Relaxed surfaces of CuSi (Immm)

Miller indices refer to the conventional cell with roughly a = 2.5 Å, b = 3.7 Å, c = 12.2 Å. A slab's termination, or an adsorbate's site, needn't be the most stable one. Unless it was free, the lattice is the bulk crystal's, which may come from another functional.

A (001) slab (6 Cu and 6 Si atoms), relaxed in r2SCAN:
12
Lattice="2.5118 0 0 0 3.6407 0 0 0 30.6149" pbc="T T F"
Cu 0 0 7.383
Si 1.256 1.82 8.041
Si 1.256 1.82 10.447
Cu 0 0 11.452
Cu 1.256 1.82 13.108
Si 0 0 14.099
Si 0 0 16.516
Cu 1.256 1.82 17.507
Cu 0 0 19.163
Si 1.256 1.82 20.168
Si 1.256 1.82 22.574
Cu 0 0 23.232

A (110) slab (14 Cu and 14 Si atoms), relaxed in r2SCAN:
28
Lattice="4.4231 0 0 -2.2116 6.0421 0 0 0 26.5449" pbc="T T F"
Si 2.247 1.249 7.019
Si 0.035 4.793 7.019
Cu 0.021 2.333 7.057
Cu 2.232 3.709 7.057
Si 0.843 1.194 9.038
Si -1.369 4.848 9.038
Cu 3.047 2.177 9.179
Cu 0.835 3.865 9.179
Si 3.793 1.197 11.2
Cu 1.566 2.194 11.199
Cu -0.646 3.849 11.199
Si 1.582 4.845 11.2
Si 2.355 1.198 13.272
Cu 0.144 2.187 13.272
Cu 2.355 3.855 13.272
Si 0.144 4.844 13.272
Si 0.918 1.197 15.345
Cu 3.145 2.194 15.346
Cu 0.933 3.849 15.346
Si -1.294 4.845 15.345
Cu 1.664 2.177 17.366
Cu -0.547 3.865 17.366
Si 3.868 1.194 17.507
Si 1.657 4.848 17.507
Si 2.464 1.249 19.526
Cu 0.267 2.333 19.488
Cu 2.479 3.709 19.488
Si 0.252 4.793 19.526

A (015) slab (14 Cu and 14 Si atoms), relaxed in r2SCAN:
28
Lattice="2.5118 0 0 1.2559 10.9247 0 0 0 28.2198" pbc="T T F"
Si 1.256 7.766 6.834
Cu 2.512 9.652 7.571
Si 1.256 6.359 8.74
Si 2.512 0.19 8.964
Cu 2.512 4.383 8.963
Cu 1.256 2.177 9.397
Cu 2.512 7.558 10.48
Si 1.256 9.603 10.844
Si 2.512 3.286 11.168
Cu 1.256 5.352 11.385
Cu 2.512 10.694 12.625
Si 2.511 1.789 13.055
Si 2.511 6.476 13.131
Cu 1.256 8.516 13.461
Cu 1.256 3 14.758
Si 2.512 5.04 15.088
Si 2.512 9.726 15.165
Cu 2.512 0.822 15.594
Cu 1.256 6.164 16.835
Si 2.512 8.23 17.052
Si 1.256 1.913 17.376
Cu 2.512 3.958 17.74
Cu 1.256 9.338 18.823
Si 1.256 0.401 19.255
Cu 2.512 7.133 19.257
Si 1.256 5.157 19.48
Cu 2.511 1.864 20.649
Si 1.255 3.75 21.385
